Relaxed structures: amorphous Nb0.8Sc0.2O2.3 on 4H-SiC

The learned potential PET-MAD made the insulator by melting and quenching. DFT then relaxed each cell, the stacks only partly.

A periodic stack with two interfaces, and hydrogen caps where the channel is cut (C120H24Nb24O81Sc6Si120), relaxed in r2SCAN:
375
Lattice="9.2284 5.328 0 -9.2284 5.328 0 0 0 50.4489" pbc="T T T"
Si 0.016 0.039 0.024
Si 1.546 2.68 0.038
Si -3.097 5.346 0.013
Si 6.168 5.334 0.047
Si -4.588 7.996 0.019
Si -1.536 7.967 0.035
Si 1.517 7.996 0.017
C -3.065 1.777 0.618
C -7.687 4.444 0.631
C -4.612 4.436 0.627
C -1.535 4.449 0.554
C 1.55 4.451 0.617
C -6.139 7.1 0.583
C 3.078 7.094 0.569
C -1.523 9.765 0.596
C 0.012 1.798 0.668
C 4.635 4.437 0.655
C -3.074 7.104 0.659
C -0.001 7.11 0.661
Si -3.074 1.777 2.512
Si 0.002 1.781 2.53
Si -7.689 4.441 2.515
Si -4.615 4.438 2.511
Si -1.537 4.441 2.489
Si 1.54 4.444 2.512
Si 4.617 4.439 2.53
Si -6.149 7.1 2.503
Si -3.076 7.102 2.532
Si -0.001 7.104 2.528
Si 3.077 7.1 2.493
Si -1.534 9.765 2.512
C -1.538 0.888 3.142
C 1.538 0.888 3.142
C -6.152 3.552 3.142
C -3.076 3.552 3.142
C 0 3.552 3.142
C 3.076 3.552 3.142
C 6.152 3.552 3.142
C -4.614 6.216 3.142
C -1.538 6.216 3.142
C 1.538 6.216 3.142
C 4.614 6.216 3.142
C 0 8.88 3.142
Si -1.538 0.888 5.036
Si 1.538 0.888 5.036
Si -6.152 3.552 5.036
Si -3.076 3.552 5.036
Si 0 3.552 5.036
Si 3.076 3.552 5.036
Si 6.152 3.552 5.036
Si -4.614 6.216 5.036
Si -1.538 6.216 5.036
Si 1.538 6.216 5.036
Si 4.614 6.216 5.036
Si 0 8.88 5.036
C -3.076 1.776 5.666
C 0 1.776 5.666
C 3.076 1.776 5.666
C -7.69 4.44 5.666
C -4.614 4.44 5.666
C -1.538 4.44 5.666
C 1.538 4.44 5.666
C 4.614 4.44 5.666
C 7.69 4.44 5.666
C -3.076 7.104 5.666
C 0 7.104 5.666
C 3.076 7.104 5.666
Si -3.076 1.776 7.554
Si 0 1.776 7.554
Si 3.076 1.776 7.554
Si -7.69 4.44 7.554
Si -4.614 4.44 7.554
Si -1.538 4.44 7.554
Si 1.538 4.44 7.554
Si 4.614 4.44 7.554
Si 7.69 4.44 7.554
Si -3.076 7.104 7.554
Si 0 7.104 7.554
Si 3.076 7.104 7.554
C 0 0 8.178
C -4.614 2.664 8.178
C -1.538 2.664 8.178
C 1.538 2.664 8.178
C 4.614 2.664 8.178
C -6.152 5.328 8.178
C -3.076 5.328 8.178
C 0 5.328 8.178
C 3.076 5.328 8.178
C 6.152 5.328 8.178
C -1.538 7.992 8.178
C 1.538 7.992 8.178
Si 0 0 10.071
Si -4.614 2.664 10.071
Si -1.538 2.664 10.071
Si 1.538 2.664 10.071
Si 4.614 2.664 10.071
Si -6.152 5.328 10.071
Si -3.076 5.328 10.071
Si 0 5.328 10.071
Si 3.076 5.328 10.071
Si 6.152 5.328 10.071
Si -1.538 7.992 10.071
Si 1.538 7.992 10.071
C -3.076 1.776 10.702
C 0 1.776 10.702
C 3.076 1.776 10.702
C -7.69 4.44 10.702
C -4.614 4.44 10.702
C -1.538 4.44 10.702
C 1.538 4.44 10.702
C 4.614 4.44 10.702
C 7.69 4.44 10.702
C -3.076 7.104 10.702
C 0 7.104 10.702
C 3.076 7.104 10.702
H -3.076 1.776 11.772
H 0 1.776 11.772
H 3.076 1.776 11.772
H -7.69 4.44 11.772
H -4.614 4.44 11.772
H -1.538 4.44 11.772
H 1.538 4.44 11.772
H 4.614 4.44 11.772
H 7.69 4.44 11.772
H -3.076 7.104 11.772
H 0 7.104 11.772
H 3.076 7.104 11.772
H -3.076 1.776 15.632
H 0 1.776 15.632
H 3.076 1.776 15.632
H -7.69 4.44 15.632
H -4.614 4.44 15.632
H -1.538 4.44 15.632
H 1.538 4.44 15.632
H 4.614 4.44 15.632
H 7.69 4.44 15.632
H -3.076 7.104 15.632
H 0 7.104 15.632
H 3.076 7.104 15.632
C -3.076 1.776 16.702
C 0 1.776 16.702
C 3.076 1.776 16.702
C -7.69 4.44 16.702
C -4.614 4.44 16.702
C -1.538 4.44 16.702
C 1.538 4.44 16.702
C 4.614 4.44 16.702
C 7.69 4.44 16.702
C -3.076 7.104 16.702
C 0 7.104 16.702
C 3.076 7.104 16.702
Si 0 0 17.333
Si -4.614 2.664 17.333
Si -1.538 2.664 17.333
Si 1.538 2.664 17.333
Si 4.614 2.664 17.333
Si -6.152 5.328 17.333
Si -3.076 5.328 17.333
Si 0 5.328 17.333
Si 3.076 5.328 17.333
Si 6.152 5.328 17.333
Si -1.538 7.992 17.333
Si 1.538 7.992 17.333
C 0 0 19.227
C -4.614 2.664 19.227
C -1.538 2.664 19.227
C 1.538 2.664 19.227
C 4.614 2.664 19.227
C -6.152 5.328 19.227
C -3.076 5.328 19.227
C 0 5.328 19.227
C 3.076 5.328 19.227
C 6.152 5.328 19.227
C -1.538 7.992 19.227
C 1.538 7.992 19.227
Si -3.076 1.776 19.85
Si 0 1.776 19.85
Si 3.076 1.776 19.85
Si -7.69 4.44 19.85
Si -4.614 4.44 19.85
Si -1.538 4.44 19.85
Si 1.538 4.44 19.85
Si 4.614 4.44 19.85
Si 7.69 4.44 19.85
Si -3.076 7.104 19.85
Si 0 7.104 19.85
Si 3.076 7.104 19.85
C -3.076 1.776 21.738
C 0 1.776 21.738
C 3.076 1.776 21.738
C -7.69 4.44 21.738
C -4.614 4.44 21.738
C -1.538 4.44 21.738
C 1.538 4.44 21.738
C 4.614 4.44 21.738
C 7.69 4.44 21.738
C -3.076 7.104 21.738
C 0 7.104 21.738
C 3.076 7.104 21.738
Si -1.538 0.888 22.369
Si 1.538 0.888 22.369
Si -6.152 3.552 22.369
Si -3.076 3.552 22.369
Si 0 3.552 22.369
Si 3.076 3.552 22.369
Si 6.152 3.552 22.369
Si -4.614 6.216 22.369
Si -1.538 6.216 22.369
Si 1.538 6.216 22.369
Si 4.614 6.216 22.369
Si 0 8.88 22.369
C -1.538 0.888 24.262
C 1.538 0.888 24.262
C -6.152 3.552 24.262
C -3.076 3.552 24.262
C 0 3.552 24.262
C 3.076 3.552 24.262
C 6.152 3.552 24.262
C -4.614 6.216 24.262
C -1.538 6.216 24.262
C 1.538 6.216 24.262
C 4.614 6.216 24.262
C 0 8.88 24.262
Si 0 1.779 24.868
Si 3.073 1.778 24.892
Si -4.614 4.436 24.916
Si -1.546 4.439 24.909
Si 1.542 4.435 24.905
Si 4.613 4.437 24.878
Si -3.082 7.103 24.885
Si -0.001 7.105 24.906
Si 3.075 7.1 24.895
Si 6.147 7.104 24.899
Si -1.543 9.764 24.886
Si 1.543 9.764 24.891
C -0.016 1.773 26.73
C 4.61 4.433 26.749
C 3.057 1.783 26.776
C -4.621 4.43 26.822
C -1.565 4.438 26.817
C 1.538 4.426 26.808
C 7.674 4.431 26.784
C -3.104 7.11 26.759
C -0.013 7.106 26.808
C 3.066 7.089 26.772
C 6.135 7.1 26.802
C 1.54 9.757 26.779
Si -0.002 10.645 27.31
Si -1.549 2.647 27.381
Si 1.503 2.641 27.407
Si 4.589 2.673 27.375
Si -6.159 5.335 27.431
Si -0.006 5.317 27.416
Si 3.089 5.316 27.404
Si 6.131 5.32 27.39
Si -3.106 5.355 27.44
Si -1.57 7.981 27.398
Si 1.541 7.981 27.414
Si 4.59 7.974 27.447
O -0.026 0.075 28.953
O -1.444 2.475 29.029
O 0.015 5.269 29.013
O 3.274 5.305 29.044
O 6.004 5.264 29.035
O -6.15 5.468 29.035
O -1.741 7.936 29.034
O 1.668 7.979 29.05
O 1.406 2.475 29.073
O 4.537 2.735 29.063
O -3.136 5.604 29.073
O 4.49 7.893 29.079
Nb -0.216 1.516 30.12
Sc -6.144 6.992 30.207
Nb 4.723 4.66 30.323
Nb -2.826 7.045 30.339
Nb 3.032 7.559 30.35
Sc 0.1 5.309 30.898
O 5.91 3.455 31.134
O 1.446 1.16 31.297
O 1.834 6.284 31.277
O 3.134 3.738 31.382
O 8.37 5.685 31.446
O -1.526 6.344 31.354
O -0.44 3.218 31.486
O -6.142 3.558 31.456
O 4.297 6.031 31.543
O -4.558 6.388 31.506
Nb -8.561 5.375 32.701
Nb 2.673 5.008 32.767
O 0.642 5.053 32.952
O 0.199 8.901 33.206
Nb -0.007 3.245 33.319
O -6.755 5.344 33.387
Nb -4.891 5.839 33.354
O 1.857 3.155 33.69
O -2.765 6.69 33.661
O -0.107 1.311 33.791
O 2.193 6.888 34.022
O -3.917 4.557 34.266
O 3.699 4.737 34.26
O -1.275 3.936 34.494
O -5.092 7.111 34.625
Nb 0.792 7.783 34.612
Nb -2.243 5.578 34.912
O -0.551 6.61 35.222
Sc 2.965 3.176 35.386
O 1.586 1.423 35.859
O 1.277 9.101 35.913
O -3.036 5.76 36.688
Nb -7.673 5.391 36.948
O 1.842 4.099 36.987
O 3.741 2.429 37.345
O -5.852 5.09 37.398
Nb -4.417 6.303 37.84
O -0.211 10.438 37.829
Nb 2.175 3.302 38.548
O -3.144 7.929 38.493
O 1.462 1.535 38.619
O -1.093 2.489 39.313
Nb -0.715 0.706 39.359
O 3.789 3.955 39.534
O -4.456 5.836 39.633
O 6.801 5.234 39.691
Nb 5.628 3.709 39.819
O 0.923 4.09 39.765
O -1.809 5.205 40.751
Nb -0.636 3.826 40.856
O 0.132 0.244 40.975
Sc -3.503 6.026 41.348
O -3.361 8.002 41.316
O -1.612 2.342 41.853
O 0.233 4.113 42.45
Nb -0.738 0.886 42.635
O -4.011 5.241 43.15
O 7.324 5.141 43.279
O 0.339 1.744 43.957
O 3.116 7.408 43.957
Nb 0.335 3.612 44.408
O -1.53 4.606 44.464
O 1.918 4.183 44.679
Nb -3.309 4.713 44.764
O -3.955 3.163 45.553
Nb 3.395 7.346 45.632
O -0.158 3.375 46.342
O -3.906 5.799 46.276
O 4.528 5.839 46.327
O 1.762 6.489 46.361
O -6.276 3.699 46.507
O 0.917 0.911 46.575
O -1.408 6.454 46.642
O -3.504 8.624 46.62
O 0.065 8.638 46.71
Nb 0.324 6.978 47.42
Sc -7.871 4.556 47.535
Nb -2.92 7.076 47.519
Nb 0.148 2.142 47.678
Sc -4.69 4.276 47.657
Nb 4.802 4.653 47.694
O -1.417 2.531 48.799
O -4.528 2.719 48.795
O 1.513 2.725 48.829
O 3.303 5.105 48.8
O -6.161 5.179 48.778
O 6.118 5.306 48.814
O -3.274 5.493 48.801
O 0.145 5.547 48.81
O -1.61 7.792 48.831
O -4.427 8.071 48.815
O 1.366 8.054 48.829
O 0.081 0.215 48.855
Si -1.523 2.648 50.429
Si -4.597 2.661 50.413
Si -6.152 5.306 50.424
Si 3.103 5.297 50.444
Si 0.025 5.361 50.422

A periodic stack with two interfaces, and hydrogen caps where the channel is cut (C120H24Nb24O81Sc6Si120), relaxed in r2SCAN:
375
Lattice="9.2284 5.328 0 -9.2284 5.328 0 0 0 47.5136" pbc="T T T"
Si -4.668 2.695 0.003
Si 1.514 2.655 0.01
Si 4.581 2.668 0.016
Si 3.083 5.337 0.004
Si 6.131 5.324 0.017
Si 9.185 5.335 0.012
Si -6.171 5.351 0.016
Si -1.553 7.992 0.018
C -0.021 1.781 0.627
C 3.051 1.787 0.641
C 1.528 4.44 0.584
C 4.605 4.439 0.642
C 7.666 4.44 0.64
C -4.648 4.451 0.649
C -1.565 4.453 0.589
C -3.1 7.104 0.603
C -0.03 7.104 0.639
C 3.04 7.114 0.601
C 6.117 7.116 0.575
C 1.514 9.769 0.566
Si -0.002 1.777 2.513
Si 3.072 1.778 2.524
Si -4.619 4.441 2.523
Si -1.543 4.444 2.494
Si 1.537 4.439 2.499
Si 4.615 4.438 2.522
Si 7.686 4.438 2.523
Si -3.078 7.102 2.507
Si -0.005 7.103 2.513
Si 3.068 7.107 2.501
Si 6.145 7.106 2.497
Si 1.535 9.765 2.492
C -1.538 0.888 3.142
C 1.538 0.888 3.142
C -6.152 3.552 3.142
C -3.076 3.552 3.142
C 0 3.552 3.142
C 3.076 3.552 3.142
C 6.152 3.552 3.142
C -4.614 6.216 3.142
C -1.538 6.216 3.142
C 1.538 6.216 3.142
C 4.614 6.216 3.142
C 0 8.88 3.142
Si -1.538 0.888 5.036
Si 1.538 0.888 5.036
Si -6.152 3.552 5.036
Si -3.076 3.552 5.036
Si 0 3.552 5.036
Si 3.076 3.552 5.036
Si 6.152 3.552 5.036
Si -4.614 6.216 5.036
Si -1.538 6.216 5.036
Si 1.538 6.216 5.036
Si 4.614 6.216 5.036
Si 0 8.88 5.036
C -3.076 1.776 5.666
C 0 1.776 5.666
C 3.076 1.776 5.666
C -7.69 4.44 5.666
C -4.614 4.44 5.666
C -1.538 4.44 5.666
C 1.538 4.44 5.666
C 4.614 4.44 5.666
C 7.69 4.44 5.666
C -3.076 7.104 5.666
C 0 7.104 5.666
C 3.076 7.104 5.666
Si -3.076 1.776 7.554
Si 0 1.776 7.554
Si 3.076 1.776 7.554
Si -7.69 4.44 7.554
Si -4.614 4.44 7.554
Si -1.538 4.44 7.554
Si 1.538 4.44 7.554
Si 4.614 4.44 7.554
Si 7.69 4.44 7.554
Si -3.076 7.104 7.554
Si 0 7.104 7.554
Si 3.076 7.104 7.554
C 0 0 8.178
C -4.614 2.664 8.178
C -1.538 2.664 8.178
C 1.538 2.664 8.178
C 4.614 2.664 8.178
C -6.152 5.328 8.178
C -3.076 5.328 8.178
C 0 5.328 8.178
C 3.076 5.328 8.178
C 6.152 5.328 8.178
C -1.538 7.992 8.178
C 1.538 7.992 8.178
Si 0 0 10.071
Si -4.614 2.664 10.071
Si -1.538 2.664 10.071
Si 1.538 2.664 10.071
Si 4.614 2.664 10.071
Si -6.152 5.328 10.071
Si -3.076 5.328 10.071
Si 0 5.328 10.071
Si 3.076 5.328 10.071
Si 6.152 5.328 10.071
Si -1.538 7.992 10.071
Si 1.538 7.992 10.071
C -3.076 1.776 10.702
C 0 1.776 10.702
C 3.076 1.776 10.702
C -7.69 4.44 10.702
C -4.614 4.44 10.702
C -1.538 4.44 10.702
C 1.538 4.44 10.702
C 4.614 4.44 10.702
C 7.69 4.44 10.702
C -3.076 7.104 10.702
C 0 7.104 10.702
C 3.076 7.104 10.702
H -3.076 1.776 11.772
H 0 1.776 11.772
H 3.076 1.776 11.772
H -7.69 4.44 11.772
H -4.614 4.44 11.772
H -1.538 4.44 11.772
H 1.538 4.44 11.772
H 4.614 4.44 11.772
H 7.69 4.44 11.772
H -3.076 7.104 11.772
H 0 7.104 11.772
H 3.076 7.104 11.772
H -3.076 1.776 15.632
H 0 1.776 15.632
H 3.076 1.776 15.632
H -7.69 4.44 15.632
H -4.614 4.44 15.632
H -1.538 4.44 15.632
H 1.538 4.44 15.632
H 4.614 4.44 15.632
H 7.69 4.44 15.632
H -3.076 7.104 15.632
H 0 7.104 15.632
H 3.076 7.104 15.632
C -3.076 1.776 16.702
C 0 1.776 16.702
C 3.076 1.776 16.702
C -7.69 4.44 16.702
C -4.614 4.44 16.702
C -1.538 4.44 16.702
C 1.538 4.44 16.702
C 4.614 4.44 16.702
C 7.69 4.44 16.702
C -3.076 7.104 16.702
C 0 7.104 16.702
C 3.076 7.104 16.702
Si 0 0 17.333
Si -4.614 2.664 17.333
Si -1.538 2.664 17.333
Si 1.538 2.664 17.333
Si 4.614 2.664 17.333
Si -6.152 5.328 17.333
Si -3.076 5.328 17.333
Si 0 5.328 17.333
Si 3.076 5.328 17.333
Si 6.152 5.328 17.333
Si -1.538 7.992 17.333
Si 1.538 7.992 17.333
C 0 0 19.227
C -4.614 2.664 19.227
C -1.538 2.664 19.227
C 1.538 2.664 19.227
C 4.614 2.664 19.227
C -6.152 5.328 19.227
C -3.076 5.328 19.227
C 0 5.328 19.227
C 3.076 5.328 19.227
C 6.152 5.328 19.227
C -1.538 7.992 19.227
C 1.538 7.992 19.227
Si -3.076 1.776 19.85
Si 0 1.776 19.85
Si 3.076 1.776 19.85
Si -7.69 4.44 19.85
Si -4.614 4.44 19.85
Si -1.538 4.44 19.85
Si 1.538 4.44 19.85
Si 4.614 4.44 19.85
Si 7.69 4.44 19.85
Si -3.076 7.104 19.85
Si 0 7.104 19.85
Si 3.076 7.104 19.85
C -3.076 1.776 21.738
C 0 1.776 21.738
C 3.076 1.776 21.738
C -7.69 4.44 21.738
C -4.614 4.44 21.738
C -1.538 4.44 21.738
C 1.538 4.44 21.738
C 4.614 4.44 21.738
C 7.69 4.44 21.738
C -3.076 7.104 21.738
C 0 7.104 21.738
C 3.076 7.104 21.738
Si -1.538 0.888 22.369
Si 1.538 0.888 22.369
Si -6.152 3.552 22.369
Si -3.076 3.552 22.369
Si 0 3.552 22.369
Si 3.076 3.552 22.369
Si 6.152 3.552 22.369
Si -4.614 6.216 22.369
Si -1.538 6.216 22.369
Si 1.538 6.216 22.369
Si 4.614 6.216 22.369
Si 0 8.88 22.369
C -1.538 0.888 24.262
C 1.538 0.888 24.262
C -6.152 3.552 24.262
C -3.076 3.552 24.262
C 0 3.552 24.262
C 3.076 3.552 24.262
C 6.152 3.552 24.262
C -4.614 6.216 24.262
C -1.538 6.216 24.262
C 1.538 6.216 24.262
C 4.614 6.216 24.262
C 0 8.88 24.262
Si 0 1.772 24.869
Si -4.602 4.435 24.897
Si -1.533 4.43 24.915
Si 1.546 4.44 24.882
Si 4.612 4.443 24.901
Si 7.691 4.446 24.915
Si -6.146 7.099 24.887
Si -3.072 7.111 24.911
Si 0.001 7.105 24.886
Si 3.087 7.102 24.914
Si 6.154 7.096 24.909
Si 1.541 9.761 24.871
C 0.025 1.761 26.729
C 1.566 9.744 26.741
C -4.563 4.435 26.778
C -1.507 4.411 26.839
C 1.57 4.434 26.764
C 4.61 4.44 26.792
C 7.711 4.456 26.833
C -6.129 7.081 26.789
C -3.052 7.133 26.82
C 0.017 7.102 26.771
C 3.115 7.102 26.835
C 6.171 7.074 26.804
Si 1.552 2.649 27.332
Si -6.117 5.286 27.341
Si -1.506 2.594 27.413
Si 4.612 2.676 27.42
Si -9.163 5.326 27.388
Si 0.04 5.324 27.375
Si 3.085 5.319 27.447
Si -1.496 8.009 27.425
Si 1.56 7.986 27.383
Si -4.547 2.671 27.468
Si 6.135 5.301 27.482
Si -3.031 5.354 27.451
O 1.442 2.611 28.968
O -6.087 5.097 28.983
O -8.913 5.398 29.009
O 0.264 5.424 28.999
O 1.573 7.978 29.05
O -1.419 2.286 29.057
O -4.364 2.726 29.107
O 4.476 2.823 29.057
O 5.954 5.244 29.116
O 2.983 5.329 29.144
O -2.987 5.447 29.05
O -1.339 8.101 29.073
Nb 0.225 1.799 30.182
Sc -3.987 4.375 30.337
Nb 1.491 6.125 30.276
Nb -7.095 4.299 30.425
Sc 6.225 6.872 30.495
Nb 4.638 3.979 30.581
Nb -1.12 8.204 30.949
O 0.134 3.331 31.245
O -0.304 6.614 31.228
O -2.959 8.619 31.176
O 0.385 9.306 31.244
O -7.787 6.1 31.276
O 2.416 7.594 31.26
O -1.172 0.81 31.422
O -3.041 3.178 31.413
O -5.689 4.577 31.462
O 4.633 5.784 31.51
O 1.944 5.103 31.765
O 3.818 3.041 31.885
Nb -0.023 0.06 32.885
Nb 3.324 6.66 32.881
Nb 0.819 3.648 33.027
O -1.04 8.922 32.987
O 0.294 1.908 33.475
O 3.921 8.209 33.572
O -7.627 4.734 33.766
O -0.258 4.778 33.93
O 1.711 6.603 33.929
O 5.84 3.396 33.955
O 2.424 3.563 33.999
O -5.058 6.089 33.992
Nb 4.15 2.683 34.051
O 4.236 5.752 34.375
O 8.275 5.34 34.624
Nb -6.11 4.778 34.901
O -1.669 6.777 34.914
Nb -1.629 8.693 34.883
O -2.727 2.205 34.971
Nb 0.24 6.371 35.113
Nb 4.87 7.131 35.542
O 0.216 8.23 35.502
O 4.152 2.746 35.865
O -5.348 3.369 36.035
Sc -1.557 1.053 36.261
O -6.507 5.827 36.286
O 7.046 4.14 36.541
O -0.484 2.753 36.55
O 0.755 5.431 36.605
O 5.626 6.238 37.046
Sc 3.601 2.125 37.599
Nb 0.24 3.832 37.764
O 1.933 3.174 37.973
O -1.252 5.29 38.286
O 8.113 5.895 38.281
O 4.692 3.754 38.375
Nb 6.303 4.509 38.406
O -4.101 6.279 38.541
O -2.038 8.206 39.065
Nb -2.414 6.348 39.208
O -0.389 2.886 39.358
O 6.374 5.57 39.996
Nb -1.205 1.315 40.052
O -2.255 5.619 40.97
O 1.723 9.064 41.147
O -0.004 0.462 41.212
O -2.216 2.698 41.163
Nb -2.004 4.167 42.239
Nb 1.122 9.966 42.44
O -0.504 3.638 43.124
O -3.481 3.957 43.379
O 1.444 6.208 43.406
O 1.539 1.176 43.502
O -6.416 4.122 43.526
O 4.65 6.189 43.488
O 7.866 6.067 43.606
O -1.461 6.295 43.645
O -0.091 8.877 43.563
O 3.288 3.502 43.669
O -4.783 6.254 43.806
O 6.155 3.687 43.855
Nb 2.959 1.9 44.509
Sc -0.214 2.216 44.506
Nb 4.504 4.837 44.501
Nb 0.268 6.787 44.489
Nb -4.928 4.283 44.572
Nb 7.722 4.571 44.568
Sc -3 6.994 44.63
O 1.546 2.523 45.846
O 1.319 7.879 45.831
O -1.472 2.675 45.873
O 4.511 2.66 45.872
O -4.801 2.91 45.87
O 6.149 5.214 45.864
O -3.326 5.349 45.852
O 3.286 5.348 45.895
O 0.052 5.407 45.861
O 8.995 5.35 45.881
O -6.098 5.481 45.87
O -1.574 8.029 45.863
Si 1.48 7.974 47.445
Si -1.556 2.678 47.48
Si -3.127 5.319 47.49
Si -0.018 5.341 47.487
